Relaxed structures from a DFT study of the ligand transfer F* + GaCl3 → Cl* + GaFCl2, which hands Cl to a top Zr atom (originally bonded to 5 F and 3 O) on fluorinated monoclinic ZrO2(-111), with 18.0 F per nm²

They can include metastable forms and reference structures, such as a clean host or a free molecule. Learned potentials proposed many of the starting structures, and made any amorphous part.

A slab (Cl3F48GaO48Zr36), relaxed in r2SCAN+rVV10 with the first 48 atoms held:
136
Lattice="11.9703 0 0 -4.9808 11.1149 0 0 0 27.5" pbc="T T F"
F 9.416 1.998 6.005
F 3.769 5.708 6.004
F -1.879 9.416 6
F 6.556 1.361 6.582
F 0.907 5.067 6.582
F 7.224 8.771 6.582
F 2.499 2.951 6.812
F 8.819 6.657 6.812
F 3.168 10.36 6.813
F -0.054 2.424 6.918
F 6.268 6.127 6.92
F 0.618 9.832 6.919
F 1.662 0.015 7.116
F 7.983 3.722 7.116
F 2.332 7.427 7.116
F 10.669 0.321 7.457
F 5.018 4.027 7.456
F -0.633 7.733 7.457
Zr 9.733 2.516 7.792
Zr 4.082 6.221 7.793
Zr -1.568 9.925 7.79
O 4.276 0.652 7.855
O -1.375 4.358 7.854
O 4.945 8.062 7.856
Zr 6.382 0.217 8.083
Zr 0.73 3.923 8.081
Zr 7.05 7.628 8.082
Zr 3.832 2.529 8.253
Zr -1.818 6.235 8.253
Zr 4.502 9.94 8.254
F 8.421 0.907 8.529
F 2.77 4.612 8.528
F -2.88 8.319 8.529
Zr 0.496 0.382 8.725
Zr 6.815 4.087 8.724
Zr 1.165 7.793 8.724
F 1.828 2.098 8.913
F 8.149 5.802 8.914
F 2.499 9.507 8.915
O 5.924 2.207 8.965
O 0.273 5.912 8.964
O 6.593 9.617 8.966
O -0.662 2.122 9.224
O 5.658 5.827 9.225
O 0.008 9.533 9.225
O 8.57 3.279 9.473
O 2.92 6.984 9.473
O -2.73 10.69 9.473
O 3.851 2.96 10.203
O -1.794 6.672 10.193
O 4.522 10.372 10.214
O 6.67 0.254 10.545
O 1.008 3.948 10.52
O 7.323 7.656 10.515
O 0.219 0.288 10.844
O 6.549 3.987 10.84
O 0.894 7.701 10.841
Zr 5.534 2.031 11.148
Zr -0.083 5.726 11.126
Zr 6.224 9.433 11.154
O 4.245 0.464 11.302
Zr -0.28 2.365 11.337
O -1.407 4.17 11.296
Zr 6.032 6.067 11.324
O 4.924 7.87 11.316
Zr 0.395 9.783 11.347
Zr 8.62 3.548 11.517
O 4.064 5.443 11.536
Zr 2.954 7.243 11.545
Zr -2.694 10.948 11.544
O 9.716 1.734 11.565
O -1.567 9.148 11.574
Zr -2.869 7.587 11.735
Zr 8.445 0.149 11.775
Zr 2.79 3.882 11.77
O 1.784 1.904 12.024
O 8.098 5.609 12.019
O 2.454 9.313 12.042
O 7.326 1.963 12.412
O 1.667 5.664 12.379
O -3.97 9.366 12.366
O 4.503 2.952 12.707
O -1.18 6.618 12.673
O 5.134 10.313 12.745
O -0.239 2.684 13.383
O 6.033 6.262 13.392
O 0.46 10.123 13.399
O 3.321 7.476 13.639
O 2.64 0.075 13.666
O 8.91 3.757 13.662
F 0.167 0.126 13.93
O 2.387 3.699 13.907
O -3.251 7.381 13.869
F 0.813 7.538 13.945
O 3.068 11.084 13.96
Zr 1.495 1.83 14.119
Zr 7.796 5.538 14.122
F 6.482 3.773 14.211
Zr 2.18 9.209 14.156
F -0.123 4.99 14.357
F 6.263 8.631 14.352
F 5.572 1.389 14.485
Zr 7.714 1.99 14.574
Zr -1.181 7.051 14.623
Zr 4.427 3.387 14.732
Zr 5.23 10.758 14.734
O 9.749 1.551 14.775
Zr 1.925 5.713 14.783
Zr -3.633 9.373 14.761
O -1.519 8.954 14.89
O 4 5.301 15.016
Zr -1.403 3.398 15.124
Zr 4.896 7.103 15.11
Zr -0.72 10.825 15.117
F 3.222 1.844 15.426
F -2.38 5.529 15.409
F 4.005 9.224 15.386
F 0.293 2.127 15.739
F 6.683 5.968 15.754
F 1.016 9.616 15.755
F 2.662 7.25 15.931
F 8.476 3.302 15.991
F 6.774 10.233 15.99
F -2.755 10.765 16.022
F 0.166 6.652 16.056
F 8.311 8.153 16.239
F 7.27 0.991 16.298
F 1.757 4.533 16.265
F 5.379 3.174 16.383
F 4.635 0.27 16.883
F -1.042 3.907 16.896
F 5.166 7.577 16.914
Cl 9.836 0.244 17.521
Ga 7.751 0.637 18.182
Cl 1.879 9.937 18.77
Cl 7.461 2.483 19.137

A slab (Cl3F48GaO48Zr36), relaxed in r2SCAN+rVV10 with the first 48 atoms held:
136
Lattice="11.9703 0 0 -4.9808 11.1149 0 0 0 27.5" pbc="T T F"
F 9.416 1.998 6.005
F 3.769 5.708 6.004
F -1.879 9.416 6
F 6.556 1.361 6.582
F 0.907 5.067 6.582
F 7.224 8.771 6.582
F 2.499 2.951 6.812
F 8.819 6.657 6.812
F 3.168 10.36 6.813
F -0.054 2.424 6.918
F 6.268 6.127 6.92
F 0.618 9.832 6.919
F 1.662 0.015 7.116
F 7.983 3.722 7.116
F 2.332 7.427 7.116
F 10.669 0.321 7.457
F 5.018 4.027 7.456
F -0.633 7.733 7.457
Zr 9.733 2.516 7.792
Zr 4.082 6.221 7.793
Zr -1.568 9.925 7.79
O 4.276 0.652 7.855
O -1.375 4.358 7.854
O 4.945 8.062 7.856
Zr 6.382 0.217 8.083
Zr 0.73 3.923 8.081
Zr 7.05 7.628 8.082
Zr 3.832 2.529 8.253
Zr -1.818 6.235 8.253
Zr 4.502 9.94 8.254
F 8.421 0.907 8.529
F 2.77 4.612 8.528
F -2.88 8.319 8.529
Zr 0.496 0.382 8.725
Zr 6.815 4.087 8.724
Zr 1.165 7.793 8.724
F 1.828 2.098 8.913
F 8.149 5.802 8.914
F 2.499 9.507 8.915
O 5.924 2.207 8.965
O 0.273 5.912 8.964
O 6.593 9.617 8.966
O -0.662 2.122 9.224
O 5.658 5.827 9.225
O 0.008 9.533 9.225
O 8.57 3.279 9.473
O 2.92 6.984 9.473
O -2.73 10.69 9.473
O 3.85 2.958 10.201
O -1.799 6.674 10.198
O 4.521 10.374 10.203
O 6.659 0.242 10.521
O 1.007 3.945 10.51
O 7.323 7.655 10.511
O 0.224 0.29 10.839
O 6.543 3.99 10.838
O 0.891 7.697 10.839
Zr 5.56 2.019 11.129
Zr -0.094 5.725 11.126
Zr 6.226 9.429 11.128
O 4.254 0.462 11.317
Zr -0.285 2.362 11.327
O -1.4 4.166 11.29
Zr 6.033 6.067 11.335
O 4.921 7.87 11.317
Zr 0.386 9.77 11.34
Zr 8.607 3.541 11.537
Zr 2.954 7.243 11.545
Zr -2.694 10.951 11.547
O 9.722 1.736 11.561
O 4.067 5.439 11.558
O -1.581 9.148 11.563
Zr -2.881 7.59 11.748
Zr 8.42 0.175 11.762
Zr 2.768 3.882 11.752
O 1.772 1.909 12.043
O 8.09 5.618 12.023
O 2.447 9.31 12.037
O 7.33 1.959 12.378
O 1.666 5.658 12.366
O -3.982 9.372 12.369
O 4.487 2.945 12.687
O -1.178 6.636 12.685
O 5.143 10.338 12.696
O -0.256 2.645 13.399
O 6.054 6.302 13.405
O 0.407 10.008 13.408
O 9.033 3.842 13.636
O 2.67 0.094 13.656
O 3.332 7.478 13.66
O 2.404 3.69 13.904
O -3.255 7.397 13.897
O 3.05 11.077 13.907
F 0.173 0.116 13.966
F 6.53 3.787 13.985
F 0.844 7.491 13.973
Zr 7.829 5.536 14.138
Zr 1.517 1.817 14.152
Zr 2.173 9.208 14.153
F 5.544 1.261 14.341
F 6.217 8.663 14.336
F -0.104 4.979 14.36
Zr 4.508 3.36 14.631
Zr -1.162 7.065 14.634
Zr 5.164 10.758 14.637
Zr 7.581 1.931 14.817
Zr 1.945 5.67 14.807
Zr -3.718 9.375 14.816
O 9.695 1.542 14.87
Zr -1.426 3.368 15.032
O 4.051 5.232 15.032
O -1.611 8.943 15.021
Zr 4.904 7.078 15.109
Zr -0.749 10.782 15.103
F 3.299 1.883 15.431
F -2.357 5.578 15.441
F 3.968 9.27 15.433
F 0.314 2.197 15.747
F 6.664 5.868 15.757
F 0.999 9.565 15.76
F 8.464 3.401 15.967
F 2.744 7.157 15.976
F 6.552 10.296 16.036
F -2.903 10.875 15.967
F 5.868 2.902 16.058
F 0.182 6.636 16.069
F 7.433 0.757 16.286
F 1.768 4.513 16.292
F 8.103 8.19 16.285
F 4.58 0.214 16.871
F -1.018 4 16.883
F 5.246 7.611 16.882
Cl 10.117 1.263 18.085
Ga -1.182 3.213 18.742
Cl 0.821 3.328 19.403
Cl 9.29 4.516 19.477

A slab (Cl3F48GaO48Zr36), relaxed in r2SCAN+rVV10 with the first 48 atoms held:
136
Lattice="11.9703 0 0 -4.9808 11.1149 0 0 0 27.5" pbc="T T F"
F 9.416 1.998 6.005
F 3.769 5.708 6.004
F -1.879 9.416 6
F 6.556 1.361 6.582
F 0.907 5.067 6.582
F 7.224 8.771 6.582
F 2.499 2.951 6.812
F 8.819 6.657 6.812
F 3.168 10.36 6.813
F -0.054 2.424 6.918
F 6.268 6.127 6.92
F 0.618 9.832 6.919
F 1.662 0.015 7.116
F 7.983 3.722 7.116
F 2.332 7.427 7.116
F 10.669 0.321 7.457
F 5.018 4.027 7.456
F -0.633 7.733 7.457
Zr 9.733 2.516 7.792
Zr 4.082 6.221 7.793
Zr -1.568 9.925 7.79
O 4.276 0.652 7.855
O -1.375 4.358 7.854
O 4.945 8.062 7.856
Zr 6.382 0.217 8.083
Zr 0.73 3.923 8.081
Zr 7.05 7.628 8.082
Zr 3.832 2.529 8.253
Zr -1.818 6.235 8.253
Zr 4.502 9.94 8.254
F 8.421 0.907 8.529
F 2.77 4.612 8.528
F -2.88 8.319 8.529
Zr 0.496 0.382 8.725
Zr 6.815 4.087 8.724
Zr 1.165 7.793 8.724
F 1.828 2.098 8.913
F 8.149 5.802 8.914
F 2.499 9.507 8.915
O 5.924 2.207 8.965
O 0.273 5.912 8.964
O 6.593 9.617 8.966
O -0.662 2.122 9.224
O 5.658 5.827 9.225
O 0.008 9.533 9.225
O 8.57 3.279 9.473
O 2.92 6.984 9.473
O -2.73 10.69 9.473
O 3.83 2.953 10.223
O -1.797 6.658 10.21
O 4.522 10.394 10.187
O 6.629 0.258 10.511
O 1.015 3.904 10.533
O 7.349 7.654 10.518
O 0.231 0.295 10.841
O 6.543 3.998 10.839
O 0.889 7.704 10.826
Zr 5.531 2.036 11.15
Zr -0.061 5.715 11.131
Zr 6.2 9.431 11.135
O 4.923 7.862 11.249
Zr -0.277 2.362 11.347
O -1.388 4.166 11.303
Zr 6.047 6.074 11.328
Zr 0.379 9.76 11.309
O 4.254 0.449 11.39
Zr 8.613 3.54 11.518
Zr 2.96 7.23 11.548
O -1.609 9.131 11.516
Zr -2.702 10.942 11.535
O 9.733 1.739 11.574
O 4.101 5.434 11.587
Zr 8.42 0.176 11.739
Zr -2.863 7.564 11.745
Zr 2.767 3.896 11.829
O 8.125 5.603 12.033
O 2.418 9.343 11.995
O 1.76 1.879 12.134
O 1.687 5.676 12.277
O 7.327 1.974 12.363
O -4.001 9.357 12.379
O 4.439 2.92 12.734
O -1.055 6.65 12.749
O 5.101 10.319 12.667
O -0.268 2.715 13.446
O 6.177 6.48 13.377
O 0.328 9.738 13.411
O 9.023 3.792 13.61
O 3.407 7.644 13.618
O -2.35 11.048 13.651
F 6.49 3.846 13.948
O -3.175 7.404 13.922
O 3.03 11.101 13.89
F 0.053 0.151 13.953
O 2.338 3.646 14.033
Zr 7.843 5.531 14.144
Zr 2.175 9.189 14.104
Zr 1.49 1.736 14.232
F 5.632 1.169 14.275
F 6.209 8.846 14.423
F 0.982 7.333 14.65
Zr -3.665 9.464 14.638
Zr 4.5 3.387 14.705
O 4.153 5.312 14.713
Zr -1.132 7.142 14.684
Zr 5.052 10.782 14.67
Zr 7.59 1.99 14.759
F 0.038 5.068 14.772
O 9.693 1.618 14.961
Zr -1.436 3.417 15.003
Zr 4.948 7.154 15.043
O -1.643 9.004 15.117
Zr -0.679 10.775 15.062
F 3.416 1.675 15.265
F -2.295 5.522 15.337
Zr 2.108 5.313 15.427
F 3.872 9.281 15.482
F 6.659 5.863 15.729
F 1.656 0.06 15.807
F 0.397 2.487 15.802
F 1.11 9.789 15.76
F 8.336 3.57 15.877
F 5.911 2.813 16.03
F 3.008 6.981 16.128
F 7.982 8.511 16.238
F 7.561 0.858 16.288
F 6.113 10.647 16.263
F 3.203 3.846 16.395
F -0.752 6.891 16.723
F 5.368 7.677 16.81
F -0.717 11.051 16.925
F 1.25 5.235 17.097
Cl -1.278 3.782 17.614
Ga -1.372 5.952 18.312
Cl 8.555 6.453 18.402
Cl 0.02 6.361 19.824

A slab (ClF47O48Zr36), relaxed in r2SCAN+rVV10 with the first 48 atoms held:
132
Lattice="11.9703 0 0 -4.9808 11.1149 0 0 0 27.5" pbc="T T F"
F 9.416 1.998 6.005
F 3.769 5.708 6.004
F -1.879 9.416 6
F 6.556 1.361 6.582
F 0.907 5.067 6.582
F 7.224 8.771 6.582
F 2.499 2.951 6.812
F 8.819 6.657 6.812
F 3.168 10.36 6.813
F -0.054 2.424 6.918
F 6.268 6.127 6.92
F 0.618 9.832 6.919
F 1.662 0.015 7.116
F 7.983 3.722 7.116
F 2.332 7.427 7.116
F 10.669 0.321 7.457
F 5.018 4.027 7.456
F -0.633 7.733 7.457
Zr 9.733 2.516 7.792
Zr 4.082 6.221 7.793
Zr -1.568 9.925 7.79
O 4.276 0.652 7.855
O -1.375 4.358 7.854
O 4.945 8.062 7.856
Zr 6.382 0.217 8.083
Zr 0.73 3.923 8.081
Zr 7.05 7.628 8.082
Zr 3.832 2.529 8.253
Zr -1.818 6.235 8.253
Zr 4.502 9.94 8.254
F 8.421 0.907 8.529
F 2.77 4.612 8.528
F -2.88 8.319 8.529
Zr 0.496 0.382 8.725
Zr 6.815 4.087 8.724
Zr 1.165 7.793 8.724
F 1.828 2.098 8.913
F 8.149 5.802 8.914
F 2.499 9.507 8.915
O 5.924 2.207 8.965
O 0.273 5.912 8.964
O 6.593 9.617 8.966
O -0.662 2.122 9.224
O 5.658 5.827 9.225
O 0.008 9.533 9.225
O 8.57 3.279 9.473
O 2.92 6.984 9.473
O -2.73 10.69 9.473
O 3.852 2.967 10.197
O -1.8 6.671 10.2
O 4.521 10.373 10.2
O 6.656 0.242 10.514
O 1.006 3.947 10.511
O 7.327 7.649 10.517
O 0.224 0.287 10.841
O 6.544 3.994 10.84
O 0.894 7.7 10.839
Zr 5.556 2.02 11.125
Zr -0.092 5.725 11.123
Zr 6.228 9.429 11.129
O 4.251 0.46 11.308
Zr -0.288 2.363 11.338
O -1.398 4.167 11.302
Zr 6.039 6.066 11.343
O 4.923 7.871 11.314
Zr 0.385 9.771 11.337
Zr 8.608 3.543 11.543
Zr 2.957 7.248 11.543
Zr -2.693 10.947 11.543
O 9.718 1.736 11.56
O 4.072 5.442 11.569
O -1.58 9.143 11.568
Zr 8.42 0.178 11.748
Zr 2.768 3.886 11.744
Zr -2.883 7.582 11.757
O 1.775 1.91 12.03
O 8.1 5.609 12.043
O 2.449 9.319 12.035
O 7.319 1.959 12.371
O 1.669 5.666 12.366
O -3.979 9.364 12.372
O 4.468 2.93 12.677
O -1.17 6.633 12.685
O 5.149 10.351 12.685
O -0.268 2.612 13.41
O 6.077 6.328 13.411
O 0.417 10.028 13.406
O 9.012 3.786 13.647
O 2.669 0.086 13.653
O 3.338 7.496 13.656
O 2.397 3.699 13.899
F 6.489 3.807 13.95
O -3.248 7.388 13.915
O 3.071 11.106 13.902
F 0.184 0.098 13.975
F 0.852 7.512 13.963
Zr 1.512 1.82 14.134
Zr 2.183 9.23 14.147
Zr 7.835 5.506 14.164
F 5.545 1.276 14.342
F -0.088 4.969 14.378
F 6.224 8.697 14.354
Zr 4.483 3.371 14.619
Zr -1.149 7.073 14.624
Zr 5.164 10.791 14.628
Zr 7.578 1.977 14.782
Zr 1.954 5.687 14.795
Zr -3.706 9.38 14.804
O 9.685 1.56 15.028
O 4.055 5.254 15.006
O -1.599 8.95 15.014
Zr -1.419 3.385 15.122
Zr 4.915 7.097 15.097
Zr -0.746 10.796 15.098
F 3.294 1.878 15.423
F -2.327 5.57 15.425
F 3.975 9.295 15.423
F 0.355 2.189 15.745
F 6.66 5.888 15.765
F 1.013 9.593 15.757
F 8.309 3.532 15.906
F 2.751 7.177 15.968
F -2.904 10.866 15.971
F 5.816 2.934 16.055
F 0.2 6.654 16.06
F 6.497 10.361 16.069
F 7.417 0.833 16.284
F 1.808 4.535 16.294
F 8.09 8.233 16.3
F 4.563 0.207 16.88
F 5.247 7.629 16.877
Cl -1.159 3.825 17.428
